Relaxed structures from a DFT study of the etch step *NbOF2 + *F → NbOF3(g) (the Nb is an adatom, and takes F from the terrace) on Nb(110) with 7.3 F per nm² on its terrace

They can include metastable forms and reference structures, such as a clean host or a free molecule. Learned potentials proposed many of the starting structures, and made any amorphous part.

A slab (F11Nb65O), relaxed in r2SCAN+rVV10 with the first 32 atoms held:
77
Lattice="11.4108 0 0 -3.8036 10.7582 0 0 0 22.5" pbc="T T F"
Nb 0.951 1.345 6
Nb 3.804 1.345 6
Nb 6.656 1.345 6
Nb 9.509 1.345 6
Nb 0 4.034 6
Nb 2.853 4.034 6
Nb 5.705 4.034 6
Nb 8.558 4.034 6
Nb -0.951 6.724 6
Nb 1.902 6.724 6
Nb 4.755 6.724 6
Nb 7.607 6.724 6
Nb -1.902 9.413 6
Nb 0.951 9.413 6
Nb 3.804 9.413 6
Nb 6.656 9.413 6
Nb 0 0 8.329
Nb 2.853 0 8.329
Nb 5.705 0 8.329
Nb 8.558 0 8.329
Nb -0.951 2.69 8.329
Nb 1.902 2.69 8.329
Nb 4.755 2.69 8.329
Nb 7.607 2.69 8.329
Nb -1.902 5.379 8.329
Nb 0.951 5.379 8.329
Nb 3.804 5.379 8.329
Nb 6.656 5.379 8.329
Nb -2.853 8.069 8.329
Nb 0 8.069 8.329
Nb 2.853 8.069 8.329
Nb 5.705 8.069 8.329
Nb 0.907 1.321 10.59
Nb 3.782 1.332 10.636
Nb 6.657 1.352 10.648
Nb 5.704 4.031 10.632
Nb -0.026 4.073 10.639
Nb 2.811 4.07 10.593
Nb -1.9 9.395 10.648
Nb 3.792 9.41 10.645
Nb 9.494 1.335 10.675
Nb 8.586 4.025 10.67
Nb -0.924 6.719 10.67
Nb 1.877 6.742 10.702
Nb 4.737 6.717 10.658
Nb 7.644 6.69 10.682
Nb 0.928 9.406 10.671
Nb 6.671 9.383 10.671
Nb 1.738 2.652 12.676
Nb 4.656 2.713 12.888
Nb 6.672 5.322 12.933
Nb 1.925 10.742 12.927
Nb 2.733 0.09 13.001
Nb 10.436 2.601 12.969
Nb 7.549 2.699 12.987
Nb -1.818 5.321 12.988
Nb 3.815 5.33 13.021
Nb -2.787 8.012 12.98
Nb -0.066 8.144 13.008
Nb 5.66 8.063 12.951
Nb 2.826 8.154 12.997
Nb 4.697 10.734 12.971
Nb 7.621 10.666 12.975
Nb 0.911 5.413 13.2
O 3.188 1.982 14.229
F 6.042 1.711 14.334
F 5.325 6.334 14.331
F 8.104 6.282 14.305
F 7.18 8.965 14.349
F 0.431 9.903 14.34
F 9.96 0.898 14.35
F 9.057 3.624 14.383
F 1.433 7.327 14.425
F 4.368 9.013 14.412
Nb 2.762 3.761 15.026
F 1.119 4.865 15.322
F 4.004 4.141 16.399

A slab (F11Nb65O), relaxed in r2SCAN+rVV10 with the first 32 atoms held:
77
Lattice="11.4108 0 0 -3.8036 10.7582 0 0 0 22.5" pbc="T T F"
Nb 0.951 1.345 6
Nb 3.804 1.345 6
Nb 6.656 1.345 6
Nb 9.509 1.345 6
Nb 0 4.034 6
Nb 2.853 4.034 6
Nb 5.705 4.034 6
Nb 8.558 4.034 6
Nb -0.951 6.724 6
Nb 1.902 6.724 6
Nb 4.755 6.724 6
Nb 7.607 6.724 6
Nb -1.902 9.413 6
Nb 0.951 9.413 6
Nb 3.804 9.413 6
Nb 6.656 9.413 6
Nb 0 0 8.329
Nb 2.853 0 8.329
Nb 5.705 0 8.329
Nb 8.558 0 8.329
Nb -0.951 2.69 8.329
Nb 1.902 2.69 8.329
Nb 4.755 2.69 8.329
Nb 7.607 2.69 8.329
Nb -1.902 5.379 8.329
Nb 0.951 5.379 8.329
Nb 3.804 5.379 8.329
Nb 6.656 5.379 8.329
Nb -2.853 8.069 8.329
Nb 0 8.069 8.329
Nb 2.853 8.069 8.329
Nb 5.705 8.069 8.329
Nb 3.763 1.316 10.591
Nb 6.636 1.337 10.648
Nb 8.553 4.049 10.643
Nb 5.661 4.059 10.604
Nb 7.598 6.731 10.633
Nb 0.96 1.319 10.658
Nb 9.507 1.342 10.651
Nb 0.019 4.03 10.682
Nb 2.819 4.073 10.651
Nb -0.917 6.701 10.69
Nb 1.918 6.733 10.662
Nb 4.702 6.754 10.663
Nb -1.877 9.367 10.684
Nb 0.962 9.397 10.656
Nb 3.79 9.419 10.677
Nb 6.644 9.4 10.652
Nb 4.584 2.65 12.696
Nb 6.595 5.405 12.844
Nb 8.557 0.023 12.942
Nb 7.519 2.761 12.913
Nb 5.615 0.097 12.999
Nb 1.883 2.569 12.962
Nb 10.434 2.664 12.969
Nb 1.009 5.314 12.982
Nb 9.432 5.385 12.981
Nb 0.059 7.991 12.992
Nb 8.541 8.024 12.967
Nb 5.71 8.115 13.019
Nb 2.781 8.167 13.005
Nb -0.913 10.658 12.972
Nb 7.571 10.729 12.968
Nb 3.723 5.439 13.172
F 1.467 0.881 14.346
O 6.079 2.135 14.29
F -0.459 6.265 14.341
F -1.411 8.953 14.344
F 10.02 0.931 14.374
F 0.528 3.628 14.351
F 9.114 3.604 14.354
F 4.245 7.355 14.418
F 7.201 9.025 14.395
F 3.304 9.931 14.363
Nb 5.682 3.939 15.001
F 3.971 4.923 15.287
F 6.925 4.278 16.382

A slab (F11Nb65O), relaxed in r2SCAN+rVV10 with the first 32 atoms held:
77
Lattice="11.4108 0 0 -3.8036 10.7582 0 0 0 22.5" pbc="T T F"
Nb 0.951 1.345 6
Nb 3.804 1.345 6
Nb 6.656 1.345 6
Nb 9.509 1.345 6
Nb 0 4.034 6
Nb 2.853 4.034 6
Nb 5.705 4.034 6
Nb 8.558 4.034 6
Nb -0.951 6.724 6
Nb 1.902 6.724 6
Nb 4.755 6.724 6
Nb 7.607 6.724 6
Nb -1.902 9.413 6
Nb 0.951 9.413 6
Nb 3.804 9.413 6
Nb 6.656 9.413 6
Nb 0 0 8.329
Nb 2.853 0 8.329
Nb 5.705 0 8.329
Nb 8.558 0 8.329
Nb -0.951 2.69 8.329
Nb 1.902 2.69 8.329
Nb 4.755 2.69 8.329
Nb 7.607 2.69 8.329
Nb -1.902 5.379 8.329
Nb 0.951 5.379 8.329
Nb 3.804 5.379 8.329
Nb 6.656 5.379 8.329
Nb -2.853 8.069 8.329
Nb 0 8.069 8.329
Nb 2.853 8.069 8.329
Nb 5.705 8.069 8.329
Nb 3.766 1.313 10.602
Nb 6.642 1.333 10.644
Nb 9.506 1.358 10.648
Nb 2.817 4.046 10.616
Nb 5.694 4.069 10.618
Nb 1.908 6.725 10.639
Nb 7.601 6.726 10.631
Nb 0.961 1.333 10.667
Nb 0.001 4.033 10.686
Nb 8.544 4.056 10.654
Nb -0.921 6.716 10.674
Nb 4.726 6.736 10.655
Nb -1.875 9.391 10.679
Nb 0.963 9.402 10.659
Nb 3.787 9.416 10.691
Nb 6.645 9.409 10.66
Nb 4.601 2.643 12.741
Nb 8.525 0.106 12.938
Nb 9.426 5.421 12.948
Nb 11.368 0.003 12.974
Nb 5.63 0.067 13
Nb 1.886 2.605 12.999
Nb 7.527 2.705 12.955
Nb 10.413 2.687 12.989
Nb 1.005 5.321 12.976
Nb 3.776 5.368 12.988
Nb 6.593 5.452 12.979
Nb 0.076 8.005 12.985
Nb 5.754 8.032 12.988
Nb 8.539 8.038 12.952
Nb 2.809 8.117 12.994
Nb -0.916 10.686 12.988
O 6.038 2.059 14.331
F -0.474 6.278 14.323
F -1.415 8.958 14.33
F 1.457 0.886 14.368
F 10.025 0.947 14.396
F 0.488 3.652 14.361
F 9.012 3.665 14.354
F 4.255 7.164 14.385
F 7.175 9.044 14.381
F 3.369 9.875 14.354
Nb 5.047 3.602 15.115
F 6.591 4.872 15.138
F 3.681 3.482 16.397

A slab (F8Nb64), relaxed in r2SCAN+rVV10 with the first 32 atoms held:
72
Lattice="11.4108 0 0 -3.8036 10.7582 0 0 0 22.5" pbc="T T F"
Nb 0.951 1.345 6
Nb 3.804 1.345 6
Nb 6.656 1.345 6
Nb 9.509 1.345 6
Nb 0 4.034 6
Nb 2.853 4.034 6
Nb 5.705 4.034 6
Nb 8.558 4.034 6
Nb -0.951 6.724 6
Nb 1.902 6.724 6
Nb 4.755 6.724 6
Nb 7.607 6.724 6
Nb -1.902 9.413 6
Nb 0.951 9.413 6
Nb 3.804 9.413 6
Nb 6.656 9.413 6
Nb 0 0 8.329
Nb 2.853 0 8.329
Nb 5.705 0 8.329
Nb 8.558 0 8.329
Nb -0.951 2.69 8.329
Nb 1.902 2.69 8.329
Nb 4.755 2.69 8.329
Nb 7.607 2.69 8.329
Nb -1.902 5.379 8.329
Nb 0.951 5.379 8.329
Nb 3.804 5.379 8.329
Nb 6.656 5.379 8.329
Nb -2.853 8.069 8.329
Nb 0 8.069 8.329
Nb 2.853 8.069 8.329
Nb 5.705 8.069 8.329
Nb 3.802 1.332 10.637
Nb 6.619 1.352 10.639
Nb 2.863 4.022 10.638
Nb 5.682 4.047 10.646
Nb 1.921 6.702 10.613
Nb 4.721 6.746 10.63
Nb 7.596 6.739 10.649
Nb 0.976 1.335 10.683
Nb 9.497 1.379 10.651
Nb 0.025 4.029 10.694
Nb 8.541 4.057 10.671
Nb -0.916 6.715 10.685
Nb -1.877 9.396 10.703
Nb 0.971 9.397 10.657
Nb 3.791 9.429 10.667
Nb 6.638 9.435 10.69
Nb 6.563 5.507 12.828
Nb 5.675 0.01 12.892
Nb 4.719 2.654 12.872
Nb 7.517 2.778 12.915
Nb 3.806 5.374 12.866
Nb 9.438 5.469 12.945
Nb 2.864 8.05 12.935
Nb 11.358 0.069 12.972
Nb 8.473 0.17 12.957
Nb 1.958 2.591 12.982
Nb 10.409 2.723 12.98
Nb 1.061 5.281 12.982
Nb 0.098 7.959 12.971
Nb 5.736 8.112 12.96
Nb 8.544 8.071 12.952
Nb -0.86 10.674 12.985
F 0.511 3.59 14.345
F 8.978 3.707 14.328
F -0.419 6.24 14.328
F -1.381 8.943 14.316
F 7.154 9.085 14.346
F 3.414 9.699 14.313
F 1.496 0.875 14.353
F 10.007 0.992 14.398

A slab (F11Nb65O), relaxed in r2SCAN+rVV10 with the first 32 atoms held:
77
Lattice="11.4108 0 0 -3.8036 10.7582 0 0 0 22.5" pbc="T T F"
Nb 0.951 1.345 6
Nb 3.804 1.345 6
Nb 6.656 1.345 6
Nb 9.509 1.345 6
Nb 0 4.034 6
Nb 2.853 4.034 6
Nb 5.705 4.034 6
Nb 8.558 4.034 6
Nb -0.951 6.724 6
Nb 1.902 6.724 6
Nb 4.755 6.724 6
Nb 7.607 6.724 6
Nb -1.902 9.413 6
Nb 0.951 9.413 6
Nb 3.804 9.413 6
Nb 6.656 9.413 6
Nb 0 0 8.329
Nb 2.853 0 8.329
Nb 5.705 0 8.329
Nb 8.558 0 8.329
Nb -0.951 2.69 8.329
Nb 1.902 2.69 8.329
Nb 4.755 2.69 8.329
Nb 7.607 2.69 8.329
Nb -1.902 5.379 8.329
Nb 0.951 5.379 8.329
Nb 3.804 5.379 8.329
Nb 6.656 5.379 8.329
Nb -2.853 8.069 8.329
Nb 0 8.069 8.329
Nb 2.853 8.069 8.329
Nb 5.705 8.069 8.329
Nb 2.846 4.027 10.633
Nb 1.879 6.631 10.588
Nb 4.816 6.68 10.617
Nb 0.952 9.412 10.638
Nb 6.661 9.423 10.633
Nb 3.883 9.465 10.588
Nb 0.909 1.375 10.686
Nb 3.804 1.364 10.667
Nb 6.661 1.358 10.706
Nb 9.475 1.378 10.687
Nb 5.726 4.021 10.659
Nb 8.537 4.049 10.663
Nb -0.043 4.055 10.687
Nb -0.961 6.715 10.706
Nb 7.627 6.709 10.659
Nb -1.92 9.407 10.667
Nb 2.884 8.046 12.559
Nb 11.375 0.025 12.936
Nb 1.866 2.715 12.936
Nb -0.904 10.725 12.919
Nb 4.708 2.662 12.969
Nb 7.559 2.713 13.017
Nb 10.369 2.753 13.048
Nb 3.855 5.31 12.976
Nb 6.66 5.376 12.956
Nb 9.47 5.416 13.018
Nb 0.093 8.038 12.98
Nb 5.787 8.043 12.975
Nb -2.842 8.121 12.969
Nb 1.961 10.681 12.98
Nb 1.046 5.344 13.079
Nb 4.818 10.679 13.079
F 0.427 1.715 14.321
F 3.218 1.687 14.314
O 5.212 6.401 14.273
F 0.41 9.796 14.344
F -2.421 9.851 14.314
F 6.106 1.641 14.363
F 8.922 1.665 14.431
F -0.498 4.48 14.431
F -1.413 7.143 14.363
F 2.636 5.654 14.918
Nb 3.607 7.536 14.906
F 5.057 9.079 14.917
F 2.461 8.347 16.184

A slab (F11Nb65O), relaxed in r2SCAN+rVV10 with the first 32 atoms held:
77
Lattice="11.4108 0 0 -3.8036 10.7582 0 0 0 22.5" pbc="T T F"
Nb 0.951 1.345 6
Nb 3.804 1.345 6
Nb 6.656 1.345 6
Nb 9.509 1.345 6
Nb 0 4.034 6
Nb 2.853 4.034 6
Nb 5.705 4.034 6
Nb 8.558 4.034 6
Nb -0.951 6.724 6
Nb 1.902 6.724 6
Nb 4.755 6.724 6
Nb 7.607 6.724 6
Nb -1.902 9.413 6
Nb 0.951 9.413 6
Nb 3.804 9.413 6
Nb 6.656 9.413 6
Nb 0 0 8.329
Nb 2.853 0 8.329
Nb 5.705 0 8.329
Nb 8.558 0 8.329
Nb -0.951 2.69 8.329
Nb 1.902 2.69 8.329
Nb 4.755 2.69 8.329
Nb 7.607 2.69 8.329
Nb -1.902 5.379 8.329
Nb 0.951 5.379 8.329
Nb 3.804 5.379 8.329
Nb 6.656 5.379 8.329
Nb -2.853 8.069 8.329
Nb 0 8.069 8.329
Nb 2.853 8.069 8.329
Nb 5.705 8.069 8.329
Nb 3.807 1.338 10.632
Nb 6.589 1.295 10.594
Nb 9.514 1.341 10.6
Nb 5.668 4.061 10.619
Nb 8.582 4.114 10.594
Nb 7.615 6.723 10.633
Nb 0.96 1.364 10.663
Nb 0.003 4.039 10.694
Nb 2.847 4.042 10.66
Nb -0.915 6.704 10.689
Nb 1.918 6.712 10.682
Nb 4.745 6.726 10.66
Nb -1.88 9.398 10.694
Nb 0.981 9.386 10.689
Nb 3.8 9.408 10.695
Nb 6.641 9.398 10.664
Nb 7.647 2.661 12.594
Nb 2.874 0.007 12.924
Nb 8.523 0.024 12.947
Nb 11.27 0.1 12.912
Nb 10.425 2.713 12.947
Nb 8.559 8.046 12.924
Nb 1.899 2.658 12.964
Nb 4.715 2.698 12.979
Nb 3.848 5.347 12.971
Nb 0.983 5.393 13.045
Nb 6.635 5.413 12.979
Nb 2.85 8.033 13.045
Nb 0.022 8.053 13.023
Nb 5.735 8.081 12.964
Nb 5.644 0.051 13.081
Nb 9.44 5.419 13.081
F 1.433 0.918 14.295
O 5.29 4.327 14.297
F -1.433 9.082 14.301
F 7.219 9.101 14.295
F 0.462 3.613 14.369
F -0.439 6.335 14.442
F 2.507 6.296 14.443
F 1.487 9.06 14.442
F 4.355 9.118 14.369
F 5.431 1.654 14.925
Nb 6.882 3.201 14.929
F 7.856 5.084 14.926
F 7.982 2.423 16.268

A slab (F11Nb65O), relaxed in r2SCAN+rVV10 with the first 32 atoms held:
77
Lattice="11.4108 0 0 -3.8036 10.7582 0 0 0 22.5" pbc="T T F"
Nb 0.951 1.345 6
Nb 3.804 1.345 6
Nb 6.656 1.345 6
Nb 9.509 1.345 6
Nb 0 4.034 6
Nb 2.853 4.034 6
Nb 5.705 4.034 6
Nb 8.558 4.034 6
Nb -0.951 6.724 6
Nb 1.902 6.724 6
Nb 4.755 6.724 6
Nb 7.607 6.724 6
Nb -1.902 9.413 6
Nb 0.951 9.413 6
Nb 3.804 9.413 6
Nb 6.656 9.413 6
Nb 0 0 8.329
Nb 2.853 0 8.329
Nb 5.705 0 8.329
Nb 8.558 0 8.329
Nb -0.951 2.69 8.329
Nb 1.902 2.69 8.329
Nb 4.755 2.69 8.329
Nb 7.607 2.69 8.329
Nb -1.902 5.379 8.329
Nb 0.951 5.379 8.329
Nb 3.804 5.379 8.329
Nb 6.656 5.379 8.329
Nb -2.853 8.069 8.329
Nb 0 8.069 8.329
Nb 2.853 8.069 8.329
Nb 5.705 8.069 8.329
Nb 3.811 1.356 10.647
Nb 1.856 6.642 10.587
Nb 4.772 6.712 10.625
Nb 0.935 9.437 10.61
Nb 6.659 9.423 10.639
Nb 3.858 9.484 10.591
Nb 0.962 1.34 10.68
Nb 6.654 1.352 10.665
Nb 9.504 1.351 10.676
Nb -0.019 4.037 10.684
Nb 2.868 4.013 10.651
Nb 5.71 4.036 10.679
Nb 8.533 4.043 10.697
Nb -0.974 6.725 10.683
Nb 7.6 6.728 10.652
Nb -1.912 9.402 10.664
Nb 2.722 8.146 12.587
Nb 5.728 0.039 12.899
Nb 1.915 2.681 12.948
Nb 8.492 8.12 12.942
Nb 0.008 0.006 12.952
Nb 4.748 2.673 13.015
Nb 7.608 2.713 12.994
Nb 10.409 2.71 12.993
Nb 0.972 5.353 13.046
Nb 3.748 5.392 12.967
Nb 9.424 5.45 12.991
Nb 6.569 5.462 13.015
Nb -0.039 8.012 12.983
Nb 5.696 8.096 12.993
Nb -0.905 10.742 12.986
Nb 8.545 0 13.062
F 1.472 0.974 14.32
O 5.097 6.451 14.296
F 4.372 0.933 14.395
F 10.094 0.991 14.385
F 0.52 3.608 14.367
F 6.229 3.708 14.379
F 9.053 3.704 14.385
F -0.481 6.345 14.387
F -1.432 9.02 14.358
F 2.526 5.732 14.859
Nb 3.508 7.617 14.905
F 4.962 9.15 14.89
F 2.389 8.405 16.221
